Relaxed structures from a DFT study of Ti(NMe2)4 adsorbed on Si0.5Ge0.5(100)-(2×1), with one Cl on each dimer atom

They can include metastable forms and reference structures, such as a clean host or a free molecule. Learned potentials proposed many of the starting structures, and made any amorphous part.

A slab (C8Cl8Ge28H40N4Si28Ti), relaxed in r2SCAN+rVV10 with the first 32 atoms held:
117
Lattice="11.0667 0 0 0 11.0667 0 0 0 35" pbc="T T F"
H 3.596 0.844 5.008
H 9.13 0.837 5.006
H 4.705 1.918 5.013
H 10.255 1.961 5.027
H 0.814 3.579 5.035
H 6.37 3.603 5.013
H 1.926 4.693 5.019
H 7.489 4.716 5.039
H 9.122 6.337 5.039
H 3.593 6.367 5
H 4.722 7.495 5.027
H 10.248 7.492 5.04
H 0.82 9.111 5.042
H 6.348 9.117 5.04
H 1.931 10.231 5.012
H 7.464 10.232 5.009
Ge 2.767 0 5.954
Ge 8.3 0 5.954
Si 0 2.767 5.954
Ge 5.533 2.767 5.954
Ge 2.767 5.533 5.954
Si 8.3 5.533 5.954
Si 0 8.3 5.954
Si 5.533 8.3 5.954
Si 1.383 1.383 7.337
Ge 6.917 1.383 7.337
Si 4.15 4.15 7.337
Ge 9.683 4.15 7.337
Si 1.383 6.917 7.337
Si 6.917 6.917 7.337
Ge 4.15 9.683 7.337
Ge 9.683 9.683 7.337
Si 2.725 2.804 8.668
Si 0.047 5.514 8.697
Ge 5.537 5.533 8.716
Ge 2.753 8.28 8.736
Si 8.258 8.301 8.682
Si 5.546 11.048 8.71
Ge 0.002 0.044 8.756
Ge 8.331 2.743 8.78
Ge 4.113 1.382 9.988
Ge 9.659 6.898 9.986
Si 1.366 4.125 10.12
Si 6.935 4.164 10.061
Si 1.4 9.702 10.059
Si 9.715 1.399 10.215
Ge 4.164 6.921 10.208
Ge 6.904 9.665 10.157
Ge 5.532 2.778 11.369
Si 8.279 5.541 11.372
Ge 11.051 8.325 11.364
Si 2.768 11.054 11.377
Si 0.036 2.763 11.564
Ge 2.73 5.49 11.589
Si 5.537 8.307 11.629
Ge 8.338 11.06 11.614
Si 1.436 1.295 12.825
Si 6.971 6.848 12.845
Si 4.102 9.765 12.849
Ge 6.83 1.416 12.921
Ge 4.214 4.097 12.941
Ge 9.652 4.225 12.856
Ge 1.294 6.964 12.909
Si 9.773 9.63 12.899
Si 5.014 0.445 14.124
Ge 3.263 2.18 14.127
Ge 7.758 3.325 14.127
Si 6.04 5.097 14.117
Si 10.55 6.032 14.135
Ge 8.816 7.777 14.089
Ge 2.245 8.873 14.094
Si 0.482 10.61 14.083
Cl 11.053 0.09 15.998
Cl 5.576 5.643 16.037
Cl 5.532 10.977 16.032
Cl 11.017 5.515 16.059
Cl 2.746 8.344 16.135
Cl 8.283 8.303 16.121
Cl 2.705 2.66 16.164
Cl 8.263 2.847 16.177
H 2.93 5.266 17.482
H 2.773 10.916 17.672
H 0.128 2.778 18.019
H 4.826 3.558 18.123
H 3.905 0.96 18.446
H 10.047 4.031 18.518
C 2.627 5.194 18.536
C 3.119 0.229 18.644
H 1.547 5.342 18.591
H 0.596 10.483 18.747
H 9.693 2.324 18.844
C 10.501 3.074 18.815
C 4.413 3.689 19.134
N 2.985 3.922 19.116
H 3.112 6.027 19.069
H 3.57 10.446 19.181
N 2.039 0.821 19.396
H 4.95 4.524 19.608
H 4.65 2.785 19.707
C 0.991 10.93 19.672
Ti 1.938 2.624 20.061
N 0.117 3.178 20.087
H 0.16 0.338 20.2
H 1.357 10.098 20.295
H 9.859 4.565 20.964
C 10.31 3.58 21.16
H 9.48 2.869 21.295
H 3.087 4.646 21.841
N 2.498 2.634 21.889
H 10.866 3.638 22.095
H 2.032 0.626 22.269
C 3.044 3.806 22.537
C 2.44 1.499 22.781
H 4.061 3.622 22.915
H 3.437 1.232 23.162
H 2.431 4.111 23.398
H 1.806 1.709 23.655

A slab (C8Cl8Ge28H40N4Si28Ti), relaxed in r2SCAN+rVV10 with the first 32 atoms held:
117
Lattice="11.0667 0 0 0 11.0667 0 0 0 35" pbc="T T F"
H 3.596 0.844 5.008
H 9.13 0.837 5.006
H 4.705 1.918 5.013
H 10.255 1.961 5.027
H 0.814 3.579 5.035
H 6.37 3.603 5.013
H 1.926 4.693 5.019
H 7.489 4.716 5.039
H 9.122 6.337 5.039
H 3.593 6.367 5
H 4.722 7.495 5.027
H 10.248 7.492 5.04
H 0.82 9.111 5.042
H 6.348 9.117 5.04
H 1.931 10.231 5.012
H 7.464 10.232 5.009
Ge 2.767 0 5.954
Ge 8.3 0 5.954
Si 0 2.767 5.954
Ge 5.533 2.767 5.954
Ge 2.767 5.533 5.954
Si 8.3 5.533 5.954
Si 0 8.3 5.954
Si 5.533 8.3 5.954
Si 1.383 1.383 7.337
Ge 6.917 1.383 7.337
Si 4.15 4.15 7.337
Ge 9.683 4.15 7.337
Si 1.383 6.917 7.337
Si 6.917 6.917 7.337
Ge 4.15 9.683 7.337
Ge 9.683 9.683 7.337
Si 2.725 2.804 8.668
Si 0.046 5.514 8.697
Ge 5.537 5.532 8.717
Ge 2.753 8.28 8.736
Si 8.258 8.301 8.682
Si 5.546 11.048 8.709
Ge 0.001 0.044 8.756
Ge 8.331 2.743 8.78
Ge 4.116 1.382 9.987
Ge 9.66 6.897 9.987
Si 1.364 4.125 10.12
Si 6.937 4.163 10.063
Si 1.399 9.703 10.059
Si 9.715 1.4 10.217
Ge 4.164 6.921 10.208
Ge 6.905 9.667 10.157
Ge 5.539 2.772 11.371
Si 8.28 5.54 11.375
Ge 11.052 8.324 11.363
Si 2.769 11.057 11.374
Si 0.034 2.766 11.567
Ge 2.728 5.489 11.588
Si 5.538 8.306 11.627
Ge 8.338 11.062 11.616
Si 1.437 1.298 12.824
Si 6.971 6.849 12.846
Si 4.104 9.766 12.842
Ge 6.835 1.416 12.934
Ge 4.217 4.096 12.934
Ge 9.651 4.228 12.865
Ge 1.293 6.963 12.912
Si 9.772 9.627 12.896
Si 5.018 0.436 14.126
Ge 3.275 2.177 14.117
Ge 7.754 3.335 14.139
Si 6.031 5.103 14.119
Si 10.55 6.037 14.143
Ge 8.81 7.782 14.096
Ge 2.246 8.878 14.086
Si 0.483 10.608 14.072
Cl 11.062 0.074 15.99
Cl 5.531 5.657 16.027
Cl 5.506 10.963 16.041
Cl 11.044 5.521 16.063
Cl 8.253 8.317 16.12
Cl 2.74 8.4 16.14
Cl 2.737 2.674 16.154
Cl 8.248 2.876 16.197
H 8.369 0.152 17.538
H 8.448 5.864 17.678
H 5.691 8.389 18.016
H 10.325 7.562 18.3
H 9.451 10.073 18.336
H 4.501 7.189 18.546
C 8.71 10.854 18.519
H 6.261 0.766 18.634
C 8.122 5.954 18.723
H 7.041 5.814 18.754
C 4.965 8.155 18.802
H 4.173 8.919 18.758
H 9.218 0.63 19.017
H 8.591 5.127 19.279
N 8.477 7.231 19.29
C 9.905 7.469 19.312
N 7.612 10.351 19.307
C 6.627 0.311 19.567
H 10.439 6.653 19.823
H 10.135 8.394 19.854
N 5.601 8.111 20.101
Ti 7.443 8.601 20.115
H 5.765 10.964 20.097
H 7.042 1.129 20.176
H 4.225 6.797 21.009
C 4.684 7.785 21.163
H 3.86 8.514 21.224
H 8.774 6.755 22.049
N 7.947 8.678 21.959
H 5.206 7.775 22.12
H 7.225 10.634 22.212
C 8.617 7.625 22.688
C 7.738 9.852 22.776
H 9.597 7.955 23.067
H 8.689 10.27 23.139
H 8.028 7.305 23.56
H 7.127 9.619 23.661

A slab (C8Cl8Ge28H40N4Si28Ti), relaxed in r2SCAN+rVV10 with the first 32 atoms held:
117
Lattice="11.0667 0 0 0 11.0667 0 0 0 35" pbc="T T F"
H 3.596 0.844 5.008
H 9.13 0.837 5.006
H 4.705 1.918 5.013
H 10.255 1.961 5.027
H 0.814 3.579 5.035
H 6.37 3.603 5.013
H 1.926 4.693 5.019
H 7.489 4.716 5.039
H 9.122 6.337 5.039
H 3.593 6.367 5
H 4.722 7.495 5.027
H 10.248 7.492 5.04
H 0.82 9.111 5.042
H 6.348 9.117 5.04
H 1.931 10.231 5.012
H 7.464 10.232 5.009
Ge 2.767 0 5.954
Ge 8.3 0 5.954
Si 0 2.767 5.954
Ge 5.533 2.767 5.954
Ge 2.767 5.533 5.954
Si 8.3 5.533 5.954
Si 0 8.3 5.954
Si 5.533 8.3 5.954
Si 1.383 1.383 7.337
Ge 6.917 1.383 7.337
Si 4.15 4.15 7.337
Ge 9.683 4.15 7.337
Si 1.383 6.917 7.337
Si 6.917 6.917 7.337
Ge 4.15 9.683 7.337
Ge 9.683 9.683 7.337
Si 2.725 2.804 8.666
Si 0.048 5.513 8.697
Ge 5.538 5.532 8.717
Ge 2.754 8.279 8.735
Si 8.259 8.3 8.681
Si 5.546 11.048 8.71
Ge 0.002 0.044 8.756
Ge 8.331 2.743 8.78
Ge 4.113 1.384 9.986
Ge 9.659 6.896 9.986
Si 1.368 4.125 10.12
Si 6.937 4.163 10.063
Si 1.4 9.701 10.057
Si 9.715 1.4 10.215
Ge 4.164 6.921 10.209
Ge 6.905 9.662 10.155
Ge 5.533 2.777 11.369
Si 8.282 5.539 11.377
Ge 11.052 8.322 11.362
Si 2.77 11.056 11.372
Si 0.035 2.766 11.564
Ge 2.731 5.488 11.591
Si 5.54 8.303 11.629
Ge 8.338 11.058 11.61
Si 1.433 1.293 12.82
Si 4.106 9.767 12.841
Ge 6.831 1.413 12.917
Ge 4.222 4.103 12.944
Ge 9.658 4.228 12.864
Si 6.97 6.841 12.85
Ge 1.292 6.962 12.909
Si 9.773 9.627 12.894
Si 5.015 0.445 14.123
Ge 3.268 2.178 14.105
Ge 7.765 3.316 14.123
Si 6.047 5.092 14.14
Ge 8.812 7.78 14.089
Ge 2.249 8.876 14.077
Si 0.483 10.603 14.077
Si 10.554 6.037 14.151
Cl 11.063 0.046 16.001
Cl 5.493 11.009 16.049
Cl 2.705 2.661 16.139
Cl 8.301 2.779 16.15
Cl 11.047 5.544 16.076
Cl 5.599 5.611 16.07
Cl 8.232 8.334 16.102
Cl 2.776 8.383 16.117
H 3.072 5.334 17.487
H 8.44 5.685 17.656
H 5.619 8.238 18.04
H 4.834 3.49 18.153
H 7.355 4.502 18.388
C 3.141 5.656 18.536
H 4.295 9.335 18.462
C 8.079 5.285 18.615
H 2.967 6.732 18.573
C 5.247 8.913 18.819
H 8.864 7.816 18.859
H 5.963 9.747 18.904
H 8.942 4.816 19.115
H 2.32 5.158 19.078
N 4.421 5.338 19.118
C 4.691 3.915 19.158
N 7.486 6.316 19.431
H 3.868 3.364 19.637
H 5.599 3.71 19.736
C 8.433 7.359 19.762
Ti 5.681 6.406 20.085
N 5.08 8.215 20.075
H 7.951 8.15 20.342
H 9.273 6.967 20.357
H 3.585 9.481 20.854
C 4.569 9.066 21.12
H 5.237 9.921 21.31
H 3.626 5.287 21.823
N 5.647 5.844 21.913
H 4.465 8.503 22.047
H 7.658 6.261 22.331
C 4.457 5.302 22.532
C 6.771 5.858 22.821
H 4.619 4.274 22.889
H 7.014 4.845 23.179
H 4.149 5.901 23.402
H 6.562 6.473 23.709

A slab (C8Cl8Ge28H40N4Si28Ti), relaxed in r2SCAN+rVV10 with the first 32 atoms held:
117
Lattice="11.0667 0 0 0 11.0667 0 0 0 35" pbc="T T F"
H 3.596 0.844 5.008
H 9.13 0.837 5.006
H 4.705 1.918 5.013
H 10.255 1.961 5.027
H 0.814 3.579 5.035
H 6.37 3.603 5.013
H 1.926 4.693 5.019
H 7.489 4.716 5.039
H 9.122 6.337 5.039
H 3.593 6.367 5
H 4.722 7.495 5.027
H 10.248 7.492 5.04
H 0.82 9.111 5.042
H 6.348 9.117 5.04
H 1.931 10.231 5.012
H 7.464 10.232 5.009
Ge 2.767 0 5.954
Ge 8.3 0 5.954
Si 0 2.767 5.954
Ge 5.533 2.767 5.954
Ge 2.767 5.533 5.954
Si 8.3 5.533 5.954
Si 0 8.3 5.954
Si 5.533 8.3 5.954
Si 1.383 1.383 7.337
Ge 6.917 1.383 7.337
Si 4.15 4.15 7.337
Ge 9.683 4.15 7.337
Si 1.383 6.917 7.337
Si 6.917 6.917 7.337
Ge 4.15 9.683 7.337
Ge 9.683 9.683 7.337
Si 2.724 2.805 8.666
Si 0.046 5.515 8.697
Ge 5.536 5.534 8.717
Ge 2.751 8.282 8.735
Si 8.259 8.301 8.682
Si 5.546 11.048 8.709
Ge 0.002 0.043 8.758
Ge 8.332 2.742 8.778
Ge 4.112 1.382 9.984
Ge 9.661 6.9 9.989
Si 1.364 4.126 10.119
Si 6.938 4.163 10.056
Si 1.399 9.7 10.064
Si 9.714 1.4 10.216
Ge 4.161 6.925 10.207
Ge 6.907 9.666 10.155
Ge 5.538 2.773 11.36
Si 8.279 5.54 11.37
Ge 11.052 8.323 11.376
Si 2.768 11.058 11.375
Si 0.033 2.766 11.565
Ge 2.725 5.494 11.586
Si 5.539 8.309 11.626
Ge 8.34 11.059 11.617
Si 1.43 1.295 12.824
Si 6.969 6.846 12.84
Si 4.107 9.771 12.843
Ge 6.831 1.416 12.922
Ge 4.22 4.102 12.919
Ge 9.652 4.231 12.858
Ge 1.294 6.961 12.926
Si 9.775 9.633 12.909
Si 5.011 0.453 14.126
Ge 3.269 2.19 14.096
Ge 7.755 3.329 14.121
Si 6.034 5.096 14.116
Ge 8.806 7.779 14.087
Ge 2.254 8.881 14.085
Si 0.489 10.608 14.094
Si 10.545 6.033 14.155
Cl 0.065 0.041 16.036
Cl 5.545 5.616 16.035
Cl 2.711 2.716 16.118
Cl 11 5.507 16.08
Cl 8.183 8.317 16.09
Cl 2.782 8.413 16.134
Cl 5.479 11.027 16.058
Cl 8.269 2.837 16.165
H 10.872 2.529 17.562
H 0.015 8.242 17.555
H 8.944 0.808 18.138
H 2.624 10.986 18.108
H 9.912 9.332 18.302
C 10.665 8.572 18.518
H 3.762 1.172 18.618
C 0.107 2.402 18.612
H 1.189 2.529 18.671
H 2.103 7.707 18.786
C 3.295 0.223 18.919
H 10.154 7.704 18.964
H 4.095 10.535 18.986
N 10.795 1.111 19.133
C 9.362 0.906 19.151
H 10.7 3.219 19.181
N 0.622 9.094 19.388
H 8.84 1.741 19.645
C 1.633 8.106 19.698
H 9.108 11.059 19.7
Ti 0.753 10.87 20.099
N 2.574 0.355 20.168
H 1.204 7.249 20.24
H 2.419 8.539 20.322
H 3.883 1.744 21.065
C 3.419 0.766 21.26
H 4.239 0.05 21.428
H 10.982 1.854 21.895
N 0.136 10.833 21.908
H 2.839 0.839 22.18
H 0.218 8.768 22.232
C 10.823 1.001 22.56
C 11.004 9.683 22.756
H 9.763 0.996 22.857
H 9.952 9.587 23.068
H 0.347 1.171 23.472
H 0.539 9.751 23.674

A slab (C8Cl8Ge28H40N4Si28Ti), relaxed in r2SCAN+rVV10 with the first 32 atoms held:
117
Lattice="11.0667 0 0 0 11.0667 0 0 0 35" pbc="T T F"
H 3.596 0.844 5.008
H 9.13 0.837 5.006
H 4.705 1.918 5.013
H 10.255 1.961 5.027
H 0.814 3.579 5.035
H 6.37 3.603 5.013
H 1.926 4.693 5.019
H 7.489 4.716 5.039
H 9.122 6.337 5.039
H 3.593 6.367 5
H 4.722 7.495 5.027
H 10.248 7.492 5.04
H 0.82 9.111 5.042
H 6.348 9.117 5.04
H 1.931 10.231 5.012
H 7.464 10.232 5.009
Ge 2.767 0 5.954
Ge 8.3 0 5.954
Si 0 2.767 5.954
Ge 5.533 2.767 5.954
Ge 2.767 5.533 5.954
Si 8.3 5.533 5.954
Si 0 8.3 5.954
Si 5.533 8.3 5.954
Si 1.383 1.383 7.337
Ge 6.917 1.383 7.337
Si 4.15 4.15 7.337
Ge 9.683 4.15 7.337
Si 1.383 6.917 7.337
Si 6.917 6.917 7.337
Ge 4.15 9.683 7.337
Ge 9.683 9.683 7.337
Si 2.728 2.799 8.668
Si 0.03 5.522 8.699
Ge 5.539 5.54 8.718
Ge 2.772 8.274 8.731
Si 8.251 8.301 8.69
Si 5.548 11.032 8.71
Ge 0.007 0.039 8.751
Ge 8.321 2.759 8.779
Ge 4.122 1.367 9.981
Ge 9.632 6.892 10.01
Si 1.427 9.7 10.041
Si 1.366 4.14 10.098
Si 6.937 4.188 10.076
Si 9.695 1.39 10.186
Ge 4.196 6.944 10.223
Ge 6.878 9.635 10.181
Ge 5.543 2.768 11.347
Ge 0.009 8.323 11.327
Si 8.225 5.582 11.446
Si 2.796 11.032 11.382
Si 0.013 2.767 11.499
Ge 2.757 5.5 11.551
Ge 8.317 11.049 11.588
Si 5.55 8.288 11.738
Si 1.406 1.306 12.731
Ge 9.645 4.205 12.81
Si 9.769 9.617 12.833
Ge 6.829 1.408 12.915
Ge 4.254 4.126 12.887
Ge 1.335 6.975 12.875
Si 4.106 9.774 12.945
Si 6.938 6.821 13.069
Ge 3.201 2.233 13.999
Si 0.427 10.666 14.002
Si 4.965 0.55 14.135
Ge 7.808 3.281 14.136
Si 10.62 5.974 14.056
Ge 8.942 7.75 14.085
Ge 2.161 8.936 14.094
Si 6.013 4.969 14.304
H 3.958 6.515 15.089
Cl 11.02 0.221 15.896
H 3.195 5.126 15.905
N 5.315 5.095 15.851
C 4.05 5.813 15.92
Cl 2.513 2.598 16.037
Cl 0.098 5.413 15.959
Cl 5.37 0.477 16.146
Cl 8.607 2.698 16.085
Cl 5.947 8.324 16.184
Cl 9.219 8.367 16.158
Cl 2.329 8.623 16.236
H 4.016 6.412 16.831
H 6.56 3.852 17.01
C 5.572 4.302 17.042
H 4.827 3.507 17.153
H 7.389 6.023 17.708
H 8.268 10.414 17.657
H 5.51 4.949 17.924
H 9.136 6.076 17.894
H 7.424 0.845 18.044
C 8.19 6.202 18.432
Ti 6.533 8.445 18.435
H 3.897 9.085 18.533
C 7.793 10.971 18.471
H 3.118 7.536 18.876
N 8.078 7.534 18.992
H 10.138 7.936 19.123
N 6.716 10.207 19.076
H 8.569 0.15 19.21
H 8.126 5.425 19.208
C 3.846 8.265 19.257
N 5.151 7.666 19.451
H 5.525 0.782 19.637
C 9.236 7.935 19.752
H 4.447 5.797 20.122
C 5.996 10.956 20.075
H 3.451 8.671 20.2
H 9.093 8.934 20.16
C 5.142 6.596 20.418
H 6.139 6.171 20.521
H 5.219 10.342 20.529
H 9.418 7.244 20.587
H 6.671 0.234 20.871
H 4.817 6.957 21.404

A slab (C8Cl8Ge28H40N4Si28Ti), relaxed in r2SCAN+rVV10 with the first 32 atoms held:
117
Lattice="11.0667 0 0 0 11.0667 0 0 0 35" pbc="T T F"
H 3.596 0.844 5.008
H 9.13 0.837 5.006
H 4.705 1.918 5.013
H 10.255 1.961 5.027
H 0.814 3.579 5.035
H 6.37 3.603 5.013
H 1.926 4.693 5.019
H 7.489 4.716 5.039
H 9.122 6.337 5.039
H 3.593 6.367 5
H 4.722 7.495 5.027
H 10.248 7.492 5.04
H 0.82 9.111 5.042
H 6.348 9.117 5.04
H 1.931 10.231 5.012
H 7.464 10.232 5.009
Ge 2.767 0 5.954
Ge 8.3 0 5.954
Si 0 2.767 5.954
Ge 5.533 2.767 5.954
Ge 2.767 5.533 5.954
Si 8.3 5.533 5.954
Si 0 8.3 5.954
Si 5.533 8.3 5.954
Si 1.383 1.383 7.337
Ge 6.917 1.383 7.337
Si 4.15 4.15 7.337
Ge 9.683 4.15 7.337
Si 1.383 6.917 7.337
Si 6.917 6.917 7.337
Ge 4.15 9.683 7.337
Ge 9.683 9.683 7.337
Si 2.726 2.806 8.666
Si 0.048 5.515 8.699
Ge 5.536 5.533 8.717
Ge 2.757 8.275 8.735
Si 8.258 8.3 8.681
Si 5.543 11.049 8.711
Ge 0.003 0.043 8.754
Ge 8.326 2.747 8.78
Ge 4.112 1.387 9.99
Ge 9.654 6.891 9.989
Si 1.377 4.134 10.12
Si 6.932 4.165 10.066
Si 1.403 9.698 10.052
Si 9.715 1.403 10.206
Ge 4.167 6.92 10.215
Ge 6.894 9.654 10.152
Ge 5.522 2.786 11.378
Si 8.267 5.545 11.384
Ge 11.06 8.315 11.357
Si 2.769 11.051 11.37
Si 0.042 2.773 11.546
Ge 2.745 5.487 11.609
Si 5.544 8.29 11.645
Ge 8.328 11.059 11.585
Si 1.432 1.304 12.804
Ge 9.664 4.227 12.842
Si 4.106 9.765 12.846
Ge 6.835 1.412 12.9
Si 6.945 6.808 12.887
Ge 1.305 6.971 12.928
Si 9.761 9.63 12.86
Ge 4.237 4.109 12.984
Si 0.449 10.628 14.04
Si 5.027 0.44 14.117
Ge 3.269 2.161 14.104
Ge 7.792 3.299 14.104
Si 10.542 6.043 14.126
Ge 8.806 7.788 14.053
Ge 2.22 8.923 14.087
Si 6.047 5.048 14.255
H 3.579 5.561 15.579
N 5.652 5.289 15.887
Cl 11.001 0.048 15.966
Cl 5.505 10.98 16.037
Cl 8.435 2.607 16.067
Cl 11.003 5.536 16.068
Cl 8.26 8.373 16.075
Cl 2.665 2.535 16.156
Cl 2.602 8.624 16.202
C 4.324 5.629 16.376
H 7.669 5.285 16.521
H 4.315 6.645 16.773
C 6.666 5.416 16.928
H 4.029 4.935 17.169
H 6.607 6.404 17.39
H 6.511 4.651 17.697
H 10.691 8.349 17.811
H 8.162 10.705 17.901
H 9.159 6.406 18.236
H 9.194 0.935 18.517
H 7.429 1.146 18.457
C 8.231 0.424 18.662
Cl 5.828 8.64 18.829
C 10.544 8.638 18.86
H 10.626 9.722 18.933
C 9.078 6.761 19.271
H 0.294 8.191 19.443
N 9.259 8.198 19.351
H 8.089 6.472 19.647
H 9.831 6.231 19.872
Ti 7.746 9.099 20.009
N 8.125 10.939 19.998
H 7.455 1.634 20.939
C 8.236 0.866 21.036
H 9.206 1.379 20.988
H 5.827 9.804 21.75
N 7.54 8.585 21.809
H 8.145 0.4 22.017
H 9.159 7.315 22.148
C 6.353 9.133 22.436
C 8.277 7.69 22.665
H 5.648 8.341 22.725
H 7.662 6.834 22.977
H 6.608 9.708 23.338
H 8.61 8.202 23.579

A slab (C8Cl8Ge28H40N4Si28Ti), relaxed in r2SCAN+rVV10 with the first 32 atoms held:
117
Lattice="11.0667 0 0 0 11.0667 0 0 0 35" pbc="T T F"
H 3.596 0.844 5.008
H 9.13 0.837 5.006
H 4.705 1.918 5.013
H 10.255 1.961 5.027
H 0.814 3.579 5.035
H 6.37 3.603 5.013
H 1.926 4.693 5.019
H 7.489 4.716 5.039
H 9.122 6.337 5.039
H 3.593 6.367 5
H 4.722 7.495 5.027
H 10.248 7.492 5.04
H 0.82 9.111 5.042
H 6.348 9.117 5.04
H 1.931 10.231 5.012
H 7.464 10.232 5.009
Ge 2.767 0 5.954
Ge 8.3 0 5.954
Si 0 2.767 5.954
Ge 5.533 2.767 5.954
Ge 2.767 5.533 5.954
Si 8.3 5.533 5.954
Si 0 8.3 5.954
Si 5.533 8.3 5.954
Si 1.383 1.383 7.337
Ge 6.917 1.383 7.337
Si 4.15 4.15 7.337
Ge 9.683 4.15 7.337
Si 1.383 6.917 7.337
Si 6.917 6.917 7.337
Ge 4.15 9.683 7.337
Ge 9.683 9.683 7.337
Si 2.731 2.797 8.668
Si 0.047 5.513 8.694
Ge 5.538 5.533 8.72
Ge 2.754 8.282 8.734
Si 8.251 8.307 8.68
Si 5.545 11.047 8.712
Ge 0.004 0.042 8.759
Ge 8.329 2.743 8.779
Ge 4.117 1.376 9.999
Ge 9.652 6.898 9.972
Si 1.37 4.122 10.109
Si 6.929 4.154 10.066
Si 1.409 9.704 10.064
Si 9.705 1.391 10.211
Ge 4.173 6.937 10.208
Ge 6.902 9.669 10.165
Ge 11.041 8.325 11.345
Ge 5.543 2.758 11.387
Si 8.276 5.543 11.362
Si 2.782 11.043 11.4
Si 0.034 2.755 11.541
Ge 8.318 0.007 11.628
Ge 2.74 5.493 11.562
Si 5.534 8.323 11.652
Si 1.428 1.297 12.811
Ge 9.654 4.214 12.825
Si 6.972 6.848 12.85
Ge 4.212 4.105 12.92
Ge 1.294 6.955 12.867
Si 9.767 9.632 12.885
Si 4.112 9.777 12.915
Ge 6.785 1.379 12.982
Ge 3.236 2.214 14.104
Ge 7.773 3.312 14.098
Si 6.048 5.079 14.101
Si 10.572 6.006 14.097
Ge 8.854 7.748 14.059
Ge 2.212 8.855 14.069
Si 0.475 10.607 14.069
Si 4.953 0.448 14.278
H 5.362 9.062 15.717
N 5.188 0.091 15.917
Cl 0.004 0.029 16.004
Cl 11.024 5.526 16.034
Cl 5.566 5.594 16.037
Cl 2.486 2.835 16.05
Cl 8.38 2.913 16.147
Cl 2.534 8.265 16.133
Cl 8.456 8.171 16.155
H 5.238 2.135 16.465
C 5.461 9.843 16.474
C 5.379 1.148 16.906
H 6.479 9.804 16.87
H 6.394 1.104 17.312
H 4.754 9.634 17.28
H 2.762 5.753 17.633
H 4.658 1.028 17.72
H 0.391 8.449 18.031
H 4.729 7.298 18.095
H 10.213 7.311 18.561
C 2.51 5.835 18.699
H 1.428 5.758 18.804
C 10.717 8.253 18.815
H 9.973 9.06 18.769
C 4.41 7.263 19.145
Cl 2.602 10.548 19.096
H 2.969 4.976 19.21
N 2.976 7.08 19.261
H 4.958 6.447 19.638
H 4.721 8.204 19.614
N 0.277 8.181 20.121
Ti 2.122 8.536 20.093
H 9.897 6.959 21.033
C 10.41 7.918 21.187
H 9.635 8.697 21.24
N 2.697 8.531 21.886
H 3.932 6.854 22.005
H 10.93 7.878 22.144
H 1.523 10.268 22.054
C 3.591 7.679 22.629
C 2.198 9.652 22.657
H 4.47 8.233 22.988
H 3.015 10.302 22.999
H 3.091 7.255 23.512
H 1.641 9.313 23.541

The free adsorbate (C8H24N4Ti), relaxed in r2SCAN+rVV10:
37
C8H24N4Ti
Ti 0.013 0.014 -0.015
C -2.509 0.42 -1.314
N -1.807 0.586 -0.059
C -2.655 1.105 0.986
H -3.367 -0.263 -1.213
H -2.896 1.377 -1.694
H -1.843 0.004 -2.077
H -3.061 2.093 0.722
H -2.092 1.204 1.914
H -3.515 0.445 1.174
C 1.132 -2.246 -1.707
N 0.149 -1.741 -0.78
C -0.867 -2.723 -0.472
H 0.671 -2.554 -2.658
H 1.879 -1.483 -1.932
H 1.655 -3.126 -1.304
H -1.617 -2.304 0.204
H -0.437 -3.613 0.014
H -1.388 -3.067 -1.378
C 0.726 2.374 -1.826
N 1.086 1.26 -0.986
C 2.517 1.118 -0.826
H -0.358 2.449 -1.915
H 1.147 2.27 -2.838
H 1.099 3.326 -1.419
H 2.751 0.282 -0.158
H 3.02 0.928 -1.786
H 2.97 2.022 -0.391
C 0.606 -1.193 2.679
N 0.554 -0.034 1.821
C 1.043 1.156 2.482
H 0.244 -2.079 2.154
H 1.632 -1.4 3.02
H -0.011 -1.055 3.58
H 1.012 2.013 1.805
H 0.437 1.403 3.367
H 2.082 1.032 2.826
